Relaxed crystal structures

UZrC2 (R-3m), relaxed in r2SCAN:
{"group": "R-3m", "cell": {"a": 3.412, "c": 17.03}, "sites": [["U", "3a", 0, 0, 0], ["Zr", "3b", 0, 0, 0.5], ["C", "6c", 0, 0, 0.2486]]}

ThZrC2 (R-3m), relaxed in r2SCAN:
{"group": "R-3m", "cell": {"a": 3.547, "c": 17.709}, "sites": [["Th", "3a", 0, 0, 0], ["Zr", "3b", 0, 0, 0.5], ["C", "6c", 0, 0, 0.2417]]}

UZrC2 (R-3m), relaxed in LDA:
{"group": "R-3m", "cell": {"a": 3.326, "c": 16.877}, "sites": [["U", "3a", 0, 0, 0], ["Zr", "3b", 0, 0, 0.5], ["C", "6c", 0, 0, 0.2482]]}

HfZrC2 (R-3m), relaxed in r2SCAN:
{"group": "R-3m", "cell": {"a": 3.306, "c": 16.198}, "sites": [["Hf", "3a", 0, 0, 0], ["Zr", "3b", 0, 0, 0.5], ["C", "6c", 0, 0, 0.2513]]}

ZrTa2C3 (Immm), relaxed in r2SCAN:
{"group": "Immm", "cell": {"a": 3.204, "b": 4.54, "c": 9.624}, "sites": [["Zr", "2a", 0, 0, 0], ["Ta", "4i", 0, 0, 0.3347], ["C", "2d", 0.5, 0, 0.5], ["C", "4j", 0.5, 0, 0.1728]]}

ZrTa2C3 (P-3m1), relaxed in r2SCAN:
{"group": "P-3m1", "cell": {"a": 3.206, "c": 7.874}, "sites": [["Zr", "1a", 0, 0, 0], ["Ta", "2d", "1/3", "2/3", 0.6619], ["C", "2d", "1/3", "2/3", 0.179], ["C", "1b", 0, 0, 0.5]]}
